Relaxed structures from a DFT study of the reaction Ge (adatom) + Si (top layer) → Ge (top layer) + Si (adatom) (incorporation of an adatom) on clean Si(001)-2×1, strained by +1.5% in its plane

They can include metastable forms and reference structures, such as a clean host or a free molecule. Learned potentials proposed many of the starting structures, and made any amorphous part.

A slab (GeH32Si112), relaxed in r2SCAN+rVV10 with the first 64 atoms held:
145
Lattice="15.6054 0 0 0 15.6054 0 0 0 22.5" pbc="T T F"
H 1.951 0.807 6
H 5.852 0.807 6
H 9.753 0.807 6
H 13.655 0.807 6
H 1.951 3.094 6
H 5.852 3.094 6
H 9.753 3.094 6
H 13.655 3.094 6
H 1.951 4.708 6
H 5.852 4.708 6
H 9.753 4.708 6
H 13.655 4.708 6
H 1.951 6.996 6
H 5.852 6.996 6
H 9.753 6.996 6
H 13.655 6.996 6
H 1.951 8.61 6
H 5.852 8.61 6
H 9.753 8.61 6
H 13.655 8.61 6
H 1.951 10.897 6
H 5.852 10.897 6
H 9.753 10.897 6
H 13.655 10.897 6
H 1.951 12.511 6
H 5.852 12.511 6
H 9.753 12.511 6
H 13.655 12.511 6
H 1.951 14.798 6
H 5.852 14.798 6
H 9.753 14.798 6
H 13.655 14.798 6
Si 1.951 1.951 6.955
Si 5.852 1.951 6.955
Si 9.753 1.951 6.955
Si 13.655 1.951 6.955
Si 1.951 5.852 6.955
Si 5.852 5.852 6.955
Si 9.753 5.852 6.955
Si 13.655 5.852 6.955
Si 1.951 9.753 6.955
Si 5.852 9.753 6.955
Si 9.753 9.753 6.955
Si 13.655 9.753 6.955
Si 1.951 13.655 6.955
Si 5.852 13.655 6.955
Si 9.753 13.655 6.955
Si 13.655 13.655 6.955
Si 0 1.951 8.3
Si 3.901 1.951 8.3
Si 7.803 1.951 8.3
Si 11.704 1.951 8.3
Si 0 5.852 8.3
Si 3.901 5.852 8.3
Si 7.803 5.852 8.3
Si 11.704 5.852 8.3
Si 0 9.753 8.3
Si 3.901 9.753 8.3
Si 7.803 9.753 8.3
Si 11.704 9.753 8.3
Si 0 13.655 8.3
Si 3.901 13.655 8.3
Si 7.803 13.655 8.3
Si 11.704 13.655 8.3
Si 3.916 0.001 9.641
Si 15.54 -0.001 9.641
Si 3.962 3.9 9.636
Si 3.914 7.799 9.638
Si 7.741 7.802 9.643
Si 11.713 7.805 9.645
Si 15.559 7.792 9.619
Si 0.003 11.714 9.624
Si 3.958 11.708 9.629
Si 7.781 11.708 9.641
Si 11.758 11.704 9.635
Si 7.801 3.906 9.661
Si 11.756 3.905 9.654
Si 15.578 3.906 9.655
Si 7.754 15.596 9.656
Si 11.718 15.597 9.653
Si 1.917 0.004 10.878
Si 1.982 3.903 10.878
Si 9.793 3.931 10.934
Si 1.918 7.798 10.875
Si 9.716 7.786 10.9
Si 1.986 11.705 10.878
Si 9.775 11.685 10.884
Si 9.735 15.578 10.924
Si 13.653 7.773 11.04
Si 13.702 11.731 11.038
Si 5.822 0.005 11.087
Si 13.625 0.004 11.097
Si 5.874 3.901 11.084
Si 13.666 3.922 11.112
Si 5.814 7.79 11.078
Si 5.864 11.709 11.071
Si 9.76 1.946 12.206
Si 1.949 1.953 12.186
Si 1.947 5.852 12.19
Si 9.681 9.745 12.187
Si 1.938 9.75 12.178
Si 9.777 13.596 12.243
Si 1.95 13.657 12.182
Si 9.776 5.882 12.274
Si 13.735 9.754 12.339
Si 5.797 9.756 12.444
Si 5.85 1.952 12.488
Si 13.655 1.958 12.494
Si 5.848 5.843 12.483
Si 13.63 5.882 12.524
Si 13.676 13.647 12.486
Si 5.824 13.657 12.474
Si 11.675 9.75 13.454
Si 0.118 1.854 13.715
Si 7.921 1.864 13.711
Si 3.782 2.055 13.716
Si 11.594 2.065 13.731
Si 3.782 5.749 13.712
Si 0.111 5.967 13.714
Si 7.893 5.968 13.733
Si 0.1 9.648 13.7
Si 7.825 9.629 13.683
Si 3.761 9.852 13.702
Si 3.77 13.549 13.72
Si 0.127 13.762 13.714
Si 7.877 13.755 13.725
Si 11.578 5.932 13.819
Si 11.643 13.535 13.778
Si 2.897 0.003 14.441
Si 0.99 3.913 14.441
Si 8.781 3.931 14.424
Si 2.888 7.799 14.435
Si 0.982 11.698 14.43
Si 8.633 11.665 14.39
Si 10.725 15.601 14.471
Si 10.798 7.975 14.885
Si 10.942 11.532 14.912
Si 0.669 0.005 15.135
Si 8.49 0 15.09
Si 3.219 3.904 15.128
Si 10.995 3.954 15.061
Si 0.656 7.812 15.13
Si 3.21 11.694 15.128
Ge 8.353 7.837 15.285
Si 12.153 9.686 15.821

A slab (GeH32Si112), relaxed in r2SCAN+rVV10 with the first 64 atoms held:
145
Lattice="15.6054 0 0 0 15.6054 0 0 0 22.5" pbc="T T F"
H 1.951 0.807 6
H 5.852 0.807 6
H 9.753 0.807 6
H 13.655 0.807 6
H 1.951 3.094 6
H 5.852 3.094 6
H 9.753 3.094 6
H 13.655 3.094 6
H 1.951 4.708 6
H 5.852 4.708 6
H 9.753 4.708 6
H 13.655 4.708 6
H 1.951 6.996 6
H 5.852 6.996 6
H 9.753 6.996 6
H 13.655 6.996 6
H 1.951 8.61 6
H 5.852 8.61 6
H 9.753 8.61 6
H 13.655 8.61 6
H 1.951 10.897 6
H 5.852 10.897 6
H 9.753 10.897 6
H 13.655 10.897 6
H 1.951 12.511 6
H 5.852 12.511 6
H 9.753 12.511 6
H 13.655 12.511 6
H 1.951 14.798 6
H 5.852 14.798 6
H 9.753 14.798 6
H 13.655 14.798 6
Si 1.951 1.951 6.955
Si 5.852 1.951 6.955
Si 9.753 1.951 6.955
Si 13.655 1.951 6.955
Si 1.951 5.852 6.955
Si 5.852 5.852 6.955
Si 9.753 5.852 6.955
Si 13.655 5.852 6.955
Si 1.951 9.753 6.955
Si 5.852 9.753 6.955
Si 9.753 9.753 6.955
Si 13.655 9.753 6.955
Si 1.951 13.655 6.955
Si 5.852 13.655 6.955
Si 9.753 13.655 6.955
Si 13.655 13.655 6.955
Si 0 1.951 8.3
Si 3.901 1.951 8.3
Si 7.803 1.951 8.3
Si 11.704 1.951 8.3
Si 0 5.852 8.3
Si 3.901 5.852 8.3
Si 7.803 5.852 8.3
Si 11.704 5.852 8.3
Si 0 9.753 8.3
Si 3.901 9.753 8.3
Si 7.803 9.753 8.3
Si 11.704 9.753 8.3
Si 0 13.655 8.3
Si 3.901 13.655 8.3
Si 7.803 13.655 8.3
Si 11.704 13.655 8.3
Si 3.946 0.004 9.625
Si 7.77 0 9.642
Si 15.595 0.01 9.627
Si 3.921 3.902 9.647
Si 15.534 3.898 9.646
Si 3.954 7.801 9.629
Si 11.758 7.81 9.649
Si 15.579 7.806 9.65
Si 3.921 11.705 9.638
Si 7.76 11.704 9.646
Si 11.729 11.704 9.631
Si 15.571 11.692 9.613
Si 7.769 3.895 9.666
Si 11.714 3.899 9.656
Si 7.799 7.81 9.653
Si 11.733 15.597 9.653
Si 1.975 0.004 10.877
Si 1.915 3.9 10.878
Si 1.979 7.8 10.876
Si 9.79 7.823 10.924
Si 1.927 11.702 10.875
Si 9.747 11.71 10.893
Si 9.74 15.596 10.918
Si 13.688 0.024 11.044
Si 9.748 3.876 10.95
Si 13.666 11.671 11.026
Si 5.845 0.018 11.062
Si 5.832 3.897 11.093
Si 13.615 3.888 11.107
Si 5.868 7.798 11.065
Si 13.67 7.811 11.106
Si 5.829 11.715 11.074
Si 1.94 1.951 12.19
Si 1.948 5.851 12.184
Si 9.785 5.859 12.227
Si 1.952 9.751 12.18
Si 9.829 9.792 12.232
Si 9.691 13.632 12.23
Si 1.936 13.654 12.177
Si 9.74 1.913 12.267
Si 13.74 13.641 12.329
Si 5.806 9.751 12.442
Si 5.789 13.677 12.446
Si 5.845 1.947 12.489
Si 13.632 1.924 12.512
Si 5.834 5.863 12.475
Si 13.654 5.851 12.494
Si 13.657 9.775 12.501
Si 11.702 13.655 13.472
Si 7.869 9.82 13.642
Si 3.775 1.841 13.712
Si 7.897 1.89 13.727
Si 0.104 2.053 13.713
Si 0.117 5.75 13.715
Si 7.903 5.788 13.69
Si 3.776 5.956 13.714
Si 3.772 9.649 13.715
Si 0.123 9.862 13.708
Si 0.1 13.552 13.695
Si 3.755 13.771 13.705
Si 7.791 13.864 13.722
Si 11.583 1.781 13.808
Si 11.61 5.975 13.75
Si 11.618 9.78 13.801
Si 0.975 -0.002 14.433
Si 2.902 3.896 14.437
Si 0.998 7.805 14.44
Si 2.893 11.71 14.427
Si 8.688 11.858 14.381
Si 10.759 3.892 14.461
Ge 8.877 7.83 14.532
Si 8.528 3.868 14.865
Si 10.996 11.852 14.888
Si 10.712 15.407 14.917
Si 3.203 0 15.133
Si 8.336 0.039 15.146
Si 0.673 3.9 15.126
Si 3.227 7.802 15.135
Si 0.664 11.713 15.118
Si 11.167 7.856 15.171
Si 12.118 13.746 15.829

A slab (GeH32Si112), relaxed in r2SCAN+rVV10 with the first 64 atoms held:
145
Lattice="15.6054 0 0 0 15.6054 0 0 0 22.5" pbc="T T F"
H 1.951 0.807 6
H 5.852 0.807 6
H 9.753 0.807 6
H 13.655 0.807 6
H 1.951 3.094 6
H 5.852 3.094 6
H 9.753 3.094 6
H 13.655 3.094 6
H 1.951 4.708 6
H 5.852 4.708 6
H 9.753 4.708 6
H 13.655 4.708 6
H 1.951 6.996 6
H 5.852 6.996 6
H 9.753 6.996 6
H 13.655 6.996 6
H 1.951 8.61 6
H 5.852 8.61 6
H 9.753 8.61 6
H 13.655 8.61 6
H 1.951 10.897 6
H 5.852 10.897 6
H 9.753 10.897 6
H 13.655 10.897 6
H 1.951 12.511 6
H 5.852 12.511 6
H 9.753 12.511 6
H 13.655 12.511 6
H 1.951 14.798 6
H 5.852 14.798 6
H 9.753 14.798 6
H 13.655 14.798 6
Si 1.951 1.951 6.955
Si 5.852 1.951 6.955
Si 9.753 1.951 6.955
Si 13.655 1.951 6.955
Si 1.951 5.852 6.955
Si 5.852 5.852 6.955
Si 9.753 5.852 6.955
Si 13.655 5.852 6.955
Si 1.951 9.753 6.955
Si 5.852 9.753 6.955
Si 9.753 9.753 6.955
Si 13.655 9.753 6.955
Si 1.951 13.655 6.955
Si 5.852 13.655 6.955
Si 9.753 13.655 6.955
Si 13.655 13.655 6.955
Si 0 1.951 8.3
Si 3.901 1.951 8.3
Si 7.803 1.951 8.3
Si 11.704 1.951 8.3
Si 0 5.852 8.3
Si 3.901 5.852 8.3
Si 7.803 5.852 8.3
Si 11.704 5.852 8.3
Si 0 9.753 8.3
Si 3.901 9.753 8.3
Si 7.803 9.753 8.3
Si 11.704 9.753 8.3
Si 0 13.655 8.3
Si 3.901 13.655 8.3
Si 7.803 13.655 8.3
Si 11.704 13.655 8.3
Si 7.747 0.001 9.633
Si 3.95 3.912 9.617
Si 11.766 3.903 9.647
Si 15.597 3.904 9.637
Si 7.745 7.799 9.649
Si 15.547 7.804 9.635
Si 3.966 11.706 9.64
Si 15.59 11.703 9.641
Si 3.898 15.595 9.623
Si 11.724 15.603 9.641
Si 15.547 15.603 9.63
Si 7.8 3.901 9.653
Si 3.931 7.798 9.656
Si 11.708 7.798 9.658
Si 7.787 11.709 9.653
Si 11.748 11.711 9.658
Si 1.915 -0.001 10.877
Si 9.729 0.018 10.881
Si 1.986 3.906 10.875
Si 9.799 3.923 10.919
Si 1.922 7.8 10.877
Si 9.71 7.779 10.918
Si 1.984 11.701 10.877
Si 9.767 11.719 10.931
Si 5.854 3.932 11.041
Si 5.804 15.578 11.037
Si 13.64 -0.001 11.073
Si 13.697 3.914 11.075
Si 5.843 7.781 11.118
Si 13.635 7.804 11.079
Si 5.88 11.7 11.096
Si 13.684 11.7 11.083
Si 9.821 1.947 12.199
Si 1.966 1.953 12.177
Si 1.96 5.852 12.189
Si 9.732 9.745 12.214
Si 1.953 9.75 12.185
Si 1.95 13.652 12.181
Si 9.725 13.708 12.236
Si 5.771 1.951 12.337
Si 9.72 5.847 12.275
Si 13.715 1.954 12.448
Si 5.887 5.817 12.53
Si 13.672 5.861 12.476
Si 5.857 9.749 12.495
Si 13.66 9.751 12.481
Si 5.833 13.663 12.485
Si 13.681 13.654 12.47
Si 7.823 1.956 13.464
Si 0.145 1.853 13.703
Si 3.802 2.054 13.7
Si 11.691 2.087 13.697
Si 3.797 5.738 13.714
Si 11.627 5.765 13.726
Si 0.126 5.956 13.713
Si 0.12 9.649 13.713
Si 7.904 9.63 13.749
Si 3.786 9.849 13.711
Si 11.589 9.818 13.702
Si 3.775 13.547 13.712
Si 11.624 13.565 13.706
Si 0.129 13.76 13.717
Si 7.935 5.784 13.833
Si 7.865 13.777 13.778
Si 2.917 0.005 14.429
Si 10.89 0.052 14.421
Si 1.018 3.907 14.436
Si 2.913 7.792 14.44
Si 1.001 11.701 14.439
Si 10.723 7.77 14.471
Si 8.771 11.7 14.45
Si 8.577 0.176 14.91
Si 8.74 3.74 14.864
Si 0.688 0.009 15.126
Si 3.248 3.892 15.129
Si 11.12 3.895 15.131
Si 0.684 7.802 15.127
Si 3.229 11.698 15.128
Si 11.005 11.7 15.061
Ge 8.435 7.752 15.292
Si 7.404 2.035 15.836

A slab (GeH32Si112), relaxed in r2SCAN+rVV10 with the first 64 atoms held:
145
Lattice="15.6054 0 0 0 15.6054 0 0 0 22.5" pbc="T T F"
H 1.951 0.807 6
H 5.852 0.807 6
H 9.753 0.807 6
H 13.655 0.807 6
H 1.951 3.094 6
H 5.852 3.094 6
H 9.753 3.094 6
H 13.655 3.094 6
H 1.951 4.708 6
H 5.852 4.708 6
H 9.753 4.708 6
H 13.655 4.708 6
H 1.951 6.996 6
H 5.852 6.996 6
H 9.753 6.996 6
H 13.655 6.996 6
H 1.951 8.61 6
H 5.852 8.61 6
H 9.753 8.61 6
H 13.655 8.61 6
H 1.951 10.897 6
H 5.852 10.897 6
H 9.753 10.897 6
H 13.655 10.897 6
H 1.951 12.511 6
H 5.852 12.511 6
H 9.753 12.511 6
H 13.655 12.511 6
H 1.951 14.798 6
H 5.852 14.798 6
H 9.753 14.798 6
H 13.655 14.798 6
Si 1.951 1.951 6.955
Si 5.852 1.951 6.955
Si 9.753 1.951 6.955
Si 13.655 1.951 6.955
Si 1.951 5.852 6.955
Si 5.852 5.852 6.955
Si 9.753 5.852 6.955
Si 13.655 5.852 6.955
Si 1.951 9.753 6.955
Si 5.852 9.753 6.955
Si 9.753 9.753 6.955
Si 13.655 9.753 6.955
Si 1.951 13.655 6.955
Si 5.852 13.655 6.955
Si 9.753 13.655 6.955
Si 13.655 13.655 6.955
Si 0 1.951 8.3
Si 3.901 1.951 8.3
Si 7.803 1.951 8.3
Si 11.704 1.951 8.3
Si 0 5.852 8.3
Si 3.901 5.852 8.3
Si 7.803 5.852 8.3
Si 11.704 5.852 8.3
Si 0 9.753 8.3
Si 3.901 9.753 8.3
Si 7.803 9.753 8.3
Si 11.704 9.753 8.3
Si 0 13.655 8.3
Si 3.901 13.655 8.3
Si 7.803 13.655 8.3
Si 11.704 13.655 8.3
Si 3.914 0.002 9.649
Si 11.726 0.001 9.648
Si 15.548 0.002 9.645
Si 3.956 3.904 9.644
Si 7.789 3.901 9.642
Si 11.756 3.898 9.631
Si 15.593 3.901 9.646
Si 3.922 7.801 9.643
Si 7.734 7.803 9.638
Si 11.716 7.805 9.642
Si 15.55 7.803 9.638
Si 3.963 11.704 9.638
Si 11.762 11.703 9.64
Si 15.588 11.706 9.639
Si 7.743 15.603 9.634
Si 7.785 11.7 9.651
Si 1.917 0.016 10.9
Si 9.723 -0.002 10.876
Si 1.977 3.917 10.903
Si 9.785 3.909 10.888
Si 1.925 7.8 10.881
Si 9.714 7.803 10.876
Si 1.979 11.71 10.874
Si 9.786 11.692 10.892
Si 13.637 0.005 11.099
Si 5.881 3.89 11.076
Si 13.671 3.882 11.061
Si 5.825 7.795 11.095
Si 13.631 7.804 11.074
Si 5.871 11.696 11.094
Si 13.682 11.713 11.081
Si 5.832 15.598 11.08
Si 9.759 1.949 12.186
Si 1.965 1.969 12.219
Si 1.978 5.871 12.212
Si 9.739 5.864 12.196
Si 9.741 9.738 12.204
Si 1.981 9.754 12.169
Si 1.963 13.658 12.194
Si 9.756 13.654 12.187
Si 13.619 5.831 12.429
Si 5.866 1.938 12.47
Si 13.668 1.961 12.499
Si 5.855 5.829 12.473
Si 5.835 9.747 12.499
Si 13.648 9.759 12.468
Si 5.856 13.652 12.483
Si 13.661 13.656 12.491
Si 7.924 1.842 13.707
Si 3.825 2.064 13.719
Si 11.593 2.057 13.713
Si 3.802 5.779 13.711
Si 11.59 5.758 13.704
Si 0.054 5.895 13.661
Si 7.903 5.946 13.72
Si 7.899 9.647 13.731
Si 0.129 9.752 13.669
Si 3.747 9.831 13.721
Si 11.597 9.843 13.717
Si 3.797 13.56 13.718
Si 11.591 13.55 13.714
Si 0.125 13.777 13.722
Si 7.922 13.754 13.711
Si 0.13 1.905 13.752
Si 2.941 0.022 14.432
Si 10.713 0.001 14.44
Si 8.795 3.901 14.42
Si 8.793 11.694 14.425
Si 1.057 3.946 14.508
Si 10.733 7.8 14.468
Si 1.052 11.754 14.461
Si 0.645 7.797 14.902
Si 3.274 7.789 14.865
Si 0.71 0.026 15.114
Si 11.024 3.909 15.118
Si 3.272 11.703 15.141
Si 11.024 11.697 15.122
Si 8.485 15.602 15.121
Si 3.312 3.924 15.173
Ge 8.422 7.793 15.297
Si 1.986 6.727 16.424

A slab (GeH32Si112), relaxed in r2SCAN+rVV10 with the first 64 atoms held:
145
Lattice="15.6054 0 0 0 15.6054 0 0 0 22.5" pbc="T T F"
H 1.951 0.807 6
H 5.852 0.807 6
H 9.753 0.807 6
H 13.655 0.807 6
H 1.951 3.094 6
H 5.852 3.094 6
H 9.753 3.094 6
H 13.655 3.094 6
H 1.951 4.708 6
H 5.852 4.708 6
H 9.753 4.708 6
H 13.655 4.708 6
H 1.951 6.996 6
H 5.852 6.996 6
H 9.753 6.996 6
H 13.655 6.996 6
H 1.951 8.61 6
H 5.852 8.61 6
H 9.753 8.61 6
H 13.655 8.61 6
H 1.951 10.897 6
H 5.852 10.897 6
H 9.753 10.897 6
H 13.655 10.897 6
H 1.951 12.511 6
H 5.852 12.511 6
H 9.753 12.511 6
H 13.655 12.511 6
H 1.951 14.798 6
H 5.852 14.798 6
H 9.753 14.798 6
H 13.655 14.798 6
Si 1.951 1.951 6.955
Si 5.852 1.951 6.955
Si 9.753 1.951 6.955
Si 13.655 1.951 6.955
Si 1.951 5.852 6.955
Si 5.852 5.852 6.955
Si 9.753 5.852 6.955
Si 13.655 5.852 6.955
Si 1.951 9.753 6.955
Si 5.852 9.753 6.955
Si 9.753 9.753 6.955
Si 13.655 9.753 6.955
Si 1.951 13.655 6.955
Si 5.852 13.655 6.955
Si 9.753 13.655 6.955
Si 13.655 13.655 6.955
Si 0 1.951 8.3
Si 3.901 1.951 8.3
Si 7.803 1.951 8.3
Si 11.704 1.951 8.3
Si 0 5.852 8.3
Si 3.901 5.852 8.3
Si 7.803 5.852 8.3
Si 11.704 5.852 8.3
Si 0 9.753 8.3
Si 3.901 9.753 8.3
Si 7.803 9.753 8.3
Si 11.704 9.753 8.3
Si 0 13.655 8.3
Si 3.901 13.655 8.3
Si 7.803 13.655 8.3
Si 11.704 13.655 8.3
Si 3.913 0.002 9.642
Si 7.744 0 9.639
Si 15.539 0 9.639
Si 3.961 3.901 9.635
Si 7.786 3.905 9.643
Si 11.763 3.902 9.642
Si 15.587 3.899 9.645
Si 3.924 7.804 9.649
Si 7.744 7.805 9.644
Si 11.718 7.805 9.649
Si 15.548 7.801 9.633
Si 3.956 11.7 9.627
Si 11.758 11.706 9.649
Si 15.59 11.702 9.637
Si 11.724 15.604 9.643
Si 7.792 11.702 9.651
Si 1.914 0 10.879
Si 9.726 -0.001 10.879
Si 1.983 3.9 10.878
Si 9.781 3.917 10.886
Si 1.921 7.801 10.877
Si 9.719 7.82 10.896
Si 1.982 11.701 10.874
Si 9.781 11.712 10.916
Si 5.823 0.002 11.079
Si 5.876 3.908 11.081
Si 13.679 3.892 11.093
Si 5.834 7.806 11.1
Si 13.638 7.796 11.077
Si 5.865 11.686 11.062
Si 13.688 11.695 11.077
Si 13.628 15.597 11.093
Si 1.947 1.95 12.187
Si 9.781 1.952 12.173
Si 1.956 5.85 12.185
Si 9.759 5.871 12.207
Si 1.959 9.752 12.183
Si 9.761 9.757 12.235
Si 1.944 13.651 12.181
Si 9.776 13.677 12.213
Si 5.809 13.633 12.435
Si 13.64 1.942 12.498
Si 5.839 1.956 12.475
Si 5.86 5.848 12.49
Si 13.666 5.85 12.477
Si 13.675 9.741 12.466
Si 5.865 9.766 12.495
Si 13.658 13.636 12.475
Si 0.111 1.846 13.715
Si 7.928 1.944 13.676
Si 11.553 2.036 13.719
Si 3.78 2.056 13.717
Si 3.79 5.747 13.713
Si 11.611 5.774 13.716
Si 0.123 5.95 13.711
Si 7.918 5.971 13.733
Si 0.126 9.645 13.706
Si 3.791 9.857 13.711
Si 11.641 9.852 13.723
Si 3.773 13.544 13.704
Si 11.602 13.587 13.712
Si 0.114 13.749 13.707
Si 7.851 13.696 13.667
Si 7.919 9.7 13.762
Si 0.999 3.897 14.441
Si 8.852 3.951 14.444
Si 2.91 7.802 14.436
Si 1.001 11.699 14.436
Si 2.905 15.603 14.434
Si 10.767 7.827 14.465
Si 8.85 11.735 14.482
Si 8.438 15.595 14.916
Si 11.092 15.602 14.867
Si 3.228 3.903 15.133
Si 11.071 3.912 15.133
Si 0.681 7.799 15.122
Si 3.229 11.701 15.128
Si 0.677 15.598 15.118
Si 11.099 11.725 15.163
Ge 8.457 7.824 15.292
Si 9.807 14.528 16.415

A slab (GeH32Si112), relaxed in r2SCAN+rVV10 with the first 64 atoms held:
145
Lattice="15.6054 0 0 0 15.6054 0 0 0 22.5" pbc="T T F"
H 1.951 0.807 6
H 5.852 0.807 6
H 9.753 0.807 6
H 13.655 0.807 6
H 1.951 3.094 6
H 5.852 3.094 6
H 9.753 3.094 6
H 13.655 3.094 6
H 1.951 4.708 6
H 5.852 4.708 6
H 9.753 4.708 6
H 13.655 4.708 6
H 1.951 6.996 6
H 5.852 6.996 6
H 9.753 6.996 6
H 13.655 6.996 6
H 1.951 8.61 6
H 5.852 8.61 6
H 9.753 8.61 6
H 13.655 8.61 6
H 1.951 10.897 6
H 5.852 10.897 6
H 9.753 10.897 6
H 13.655 10.897 6
H 1.951 12.511 6
H 5.852 12.511 6
H 9.753 12.511 6
H 13.655 12.511 6
H 1.951 14.798 6
H 5.852 14.798 6
H 9.753 14.798 6
H 13.655 14.798 6
Si 1.951 1.951 6.955
Si 5.852 1.951 6.955
Si 9.753 1.951 6.955
Si 13.655 1.951 6.955
Si 1.951 5.852 6.955
Si 5.852 5.852 6.955
Si 9.753 5.852 6.955
Si 13.655 5.852 6.955
Si 1.951 9.753 6.955
Si 5.852 9.753 6.955
Si 9.753 9.753 6.955
Si 13.655 9.753 6.955
Si 1.951 13.655 6.955
Si 5.852 13.655 6.955
Si 9.753 13.655 6.955
Si 13.655 13.655 6.955
Si 0 1.951 8.3
Si 3.901 1.951 8.3
Si 7.803 1.951 8.3
Si 11.704 1.951 8.3
Si 0 5.852 8.3
Si 3.901 5.852 8.3
Si 7.803 5.852 8.3
Si 11.704 5.852 8.3
Si 0 9.753 8.3
Si 3.901 9.753 8.3
Si 7.803 9.753 8.3
Si 11.704 9.753 8.3
Si 0 13.655 8.3
Si 3.901 13.655 8.3
Si 7.803 13.655 8.3
Si 11.704 13.655 8.3
Si 3.96 -0.001 9.636
Si 7.785 -0.002 9.64
Si 11.767 0.001 9.639
Si 15.585 0.002 9.647
Si 3.912 3.898 9.641
Si 7.748 3.902 9.642
Si 11.724 3.903 9.644
Si 15.54 3.9 9.638
Si 3.957 7.808 9.629
Si 7.791 7.803 9.648
Si 11.757 7.799 9.648
Si 15.59 7.805 9.638
Si 3.923 11.703 9.648
Si 7.749 11.702 9.647
Si 15.547 11.706 9.634
Si 11.717 11.701 9.65
Si 1.982 0.001 10.879
Si 1.913 3.9 10.879
Si 9.729 3.904 10.886
Si 1.982 7.806 10.875
Si 9.778 7.784 10.908
Si 1.92 11.706 10.878
Si 9.722 11.684 10.906
Si 9.782 15.599 10.873
Si 13.676 0.011 11.098
Si 5.823 3.898 11.076
Si 13.63 3.907 11.092
Si 5.868 7.822 11.065
Si 13.687 7.813 11.078
Si 5.834 11.701 11.098
Si 13.637 11.713 11.08
Si 5.877 15.598 11.081
Si 1.945 1.95 12.189
Si 9.783 1.948 12.171
Si 9.784 5.831 12.22
Si 1.944 5.855 12.18
Si 9.774 9.73 12.229
Si 1.959 9.755 12.185
Si 1.954 13.656 12.186
Si 9.769 13.651 12.194
Si 5.806 5.87 12.432
Si 5.836 1.944 12.473
Si 13.636 1.963 12.505
Si 13.662 5.868 12.471
Si 5.863 9.748 12.499
Si 13.671 9.768 12.468
Si 5.856 13.655 12.493
Si 13.66 13.659 12.484
Si 7.849 5.776 13.648
Si 3.779 1.845 13.718
Si 7.926 1.942 13.667
Si 11.545 1.881 13.728
Si 0.109 2.056 13.719
Si 0.114 5.758 13.706
Si 11.617 5.938 13.715
Si 3.773 5.963 13.704
Si 11.64 9.635 13.728
Si 3.789 9.651 13.716
Si 7.93 9.827 13.745
Si 0.124 9.861 13.706
Si 7.928 13.541 13.719
Si 0.12 13.556 13.713
Si 3.786 13.759 13.716
Si 11.601 13.753 13.719
Si 0.996 0.005 14.444
Si 2.905 3.905 14.433
Si 1.001 7.808 14.435
Si 2.906 11.704 14.44
Si 10.756 11.681 14.432
Si 8.859 15.556 14.463
Ge 8.852 7.748 14.593
Si 8.448 3.89 14.89
Si 11.073 3.93 14.867
Si 3.226 -0.001 15.135
Si 11.078 0.004 15.145
Si 0.679 3.91 15.12
Si 3.23 7.805 15.131
Si 0.677 11.706 15.125
Si 8.524 11.691 15.097
Si 11.196 7.781 15.211
Si 9.763 4.955 16.441
